Relaxed surfaces of RbBr (Fm-3m)

Miller indices refer to the conventional cell with roughly a = 6.8 Å. A slab's termination, or an adsorbate's site, needn't be the most stable one. Unless it was free, the lattice is the bulk crystal's, which may come from another functional.

A (100) slab (5 Br and 5 Rb atoms), relaxed in r2SCAN+rVV10:
10
Lattice="4.8413 0 0 0 4.8413 0 0 0 29.5933" pbc="T T F"
Br 2.421 2.421 7.948
Rb 0 0 7.971
Br 0 0 11.37
Rb 2.421 2.421 11.365
Rb 0 0 14.797
Br 2.421 2.421 14.797
Br 0 0 18.223
Rb 2.421 2.421 18.228
Rb 0 0 21.622
Br 2.421 2.421 21.646

A (110) slab (12 Br and 12 Rb atoms), relaxed in r2SCAN+rVV10:
24
Lattice="6.8467 0 0 0 9.6826 0 0 0 30.424" pbc="T T F"
Rb 0 0 8.018
Br 3.423 0 7.964
Rb 3.423 2.331 10.387
Br 0 2.359 10.38
Br 0 7.323 10.38
Rb 3.423 7.352 10.387
Rb 0 4.841 12.704
Br 3.423 4.841 12.708
Rb 0 0 12.843
Br 3.423 0 12.848
Br 0 2.482 15.212
Rb 3.423 2.475 15.212
Br 0 7.201 15.212
Rb 3.423 7.208 15.212
Rb 0 0 17.581
Br 3.423 0 17.576
Rb 0 4.841 17.72
Br 3.423 4.841 17.716
Rb 3.423 2.331 20.037
Br 0 2.359 20.044
Br 0 7.323 20.044
Rb 3.423 7.352 20.037
Rb 0 0 22.406
Br 3.423 0 22.46

A (310) slab (28 Br and 28 Rb atoms), relaxed in r2SCAN+rVV10:
56
Lattice="6.8467 0 0 0 21.651 0 0 0 31.0557" pbc="T T F"
Br 3.423 0.16 7.915
Rb 0 0.196 7.951
Br 0 14.171 9.006
Rb 3.423 14.215 9.043
Br 0 3.322 9.075
Rb 3.423 3.304 9.088
Rb 0 6.532 10.133
Br 3.423 6.529 10.113
Rb 0 17.286 10.211
Br 3.423 17.317 10.193
Br 0 20.585 11.097
Rb 3.423 20.587 11.093
Br 0 9.715 11.236
Rb 3.423 9.696 11.259
Rb 0 12.974 12.197
Br 3.423 12.976 12.2
Rb 0 2.168 12.302
Br 3.423 2.163 12.3
Br 0 5.426 13.349
Rb 3.423 5.422 13.352
Br 0 16.208 13.415
Rb 3.423 16.214 13.411
Rb 0 19.496 14.39
Br 3.423 19.5 14.385
Rb 0 8.667 14.468
Br 3.423 8.666 14.47
Rb 3.423 1.062 15.547
Br 0 11.933 15.504
Rb 3.423 11.929 15.508
Br 0 1.058 15.552
Rb 0 4.324 16.588
Br 3.423 4.325 16.586
Rb 0 15.146 16.666
Br 3.423 15.141 16.671
Br 0 18.434 17.641
Rb 3.423 18.428 17.644
Br 0 7.564 17.707
Rb 3.423 7.568 17.704
Rb 0 10.823 18.754
Br 3.423 10.827 18.756
Rb 0 0.017 18.859
Br 3.423 0.014 18.855
Br 0 3.276 19.82
Rb 3.423 3.294 19.797
Br 0 14.056 19.959
Rb 3.423 14.054 19.963
Rb 0 17.355 20.844
Rb 0 6.459 20.922
Br 3.423 6.461 20.942
Br 3.423 17.324 20.863
Br 0 9.669 21.98
Rb 3.423 9.687 21.968
Rb 3.423 20.427 22.013
Br 0 20.471 22.05
Rb 0 12.795 23.104
Br 3.423 12.831 23.141

A (310) slab (14 Br and 14 Rb atoms), relaxed in r2SCAN+rVV10:
28
Lattice="6.8467 0 0 0 10.8255 0 0 0 29.9732" pbc="T T F"
Br 3.423 0.136 7.917
Rb 0 0.171 7.956
Br 0 3.29 9.083
Rb 3.423 3.278 9.097
Br 3.423 6.485 10.143
Rb 0 6.468 10.173
Br 0 9.747 11.106
Rb 3.423 9.746 11.1
Br 3.423 2.149 12.313
Rb 0 2.152 12.318
Br 0 5.415 13.372
Rb 3.423 5.413 13.366
Rb 0 8.678 14.41
Br 3.423 8.68 14.4
Br 0 1.063 15.573
Rb 3.423 1.065 15.564
Rb 0 4.33 16.607
Br 3.423 4.328 16.601
Br 0 7.594 17.661
Rb 3.423 7.591 17.655
Rb 0 10.822 18.874
Br 3.423 10.821 18.867
Br 0 3.258 19.83
Rb 3.423 3.275 19.8
Rb 0 6.465 20.876
Br 3.423 6.453 20.89
Rb 3.423 9.572 22.017
Br 0 9.607 22.057

A (210) slab (10 Br and 10 Rb atoms), relaxed in r2SCAN+rVV10:
20
Lattice="6.8467 0 0 -3.4233 7.6548 0 0 0 29.6786" pbc="T T F"
Br 3.423 0.1 7.935
Rb 0 0.136 7.974
Br 0 3.039 9.556
Rb 3.423 3.008 9.568
Rb 0 6.138 10.923
Br 3.423 6.138 10.928
Rb 0 1.511 12.588
Br 3.423 1.506 12.593
Br 0 4.62 14.031
Rb 3.423 4.616 14.033
Rb 0 7.632 15.646
Br 3.423 7.628 15.648
Rb 0 3.082 17.091
Br 3.423 3.087 17.086
Br 0 6.11 18.751
Rb 3.423 6.11 18.755
Br 0 1.554 20.123
Rb 3.423 1.585 20.111
Rb 0 4.457 21.704
Br 3.423 4.493 21.743

A (210) slab (20 Br and 20 Rb atoms), relaxed in r2SCAN+rVV10:
40
Lattice="6.8467 0 0 0 15.3096 0 0 0 31.2096" pbc="T T F"
Br 3.423 0.148 7.956
Rb 0 0.177 7.996
Br 0 3.111 9.528
Rb 3.423 3.097 9.539
Rb 0 10.749 9.535
Br 3.423 10.731 9.487
Br 0 13.794 10.941
Rb 3.423 13.786 10.931
Br 3.423 6.107 11.048
Rb 0 6.085 11.076
Br 0 9.181 12.498
Rb 3.423 9.184 12.485
Rb 0 1.528 12.566
Br 3.423 1.524 12.56
Br 0 4.6 14.091
Rb 3.423 4.599 14.082
Rb 0 12.248 14.066
Br 3.423 12.246 14.059
Rb 0 7.675 15.603
Br 3.423 7.677 15.594
Br 0 15.287 15.616
Rb 3.423 15.289 15.607
Rb 0 3.056 17.128
Br 3.423 3.055 17.119
Rb 3.423 10.717 17.144
Br 0 10.718 17.151
Br 0 6.13 18.649
Rb 3.423 6.127 18.644
Rb 0 13.781 18.725
Br 3.423 13.784 18.711
Rb 3.423 1.57 20.133
Br 0 1.548 20.161
Rb 0 9.178 20.279
Br 3.423 9.17 20.269
Br 3.423 4.544 21.681
Rb 0 4.557 21.67
Br 0 12.234 21.722
Rb 3.423 12.216 21.675
Rb 3.423 7.478 23.214
Br 0 7.507 23.253
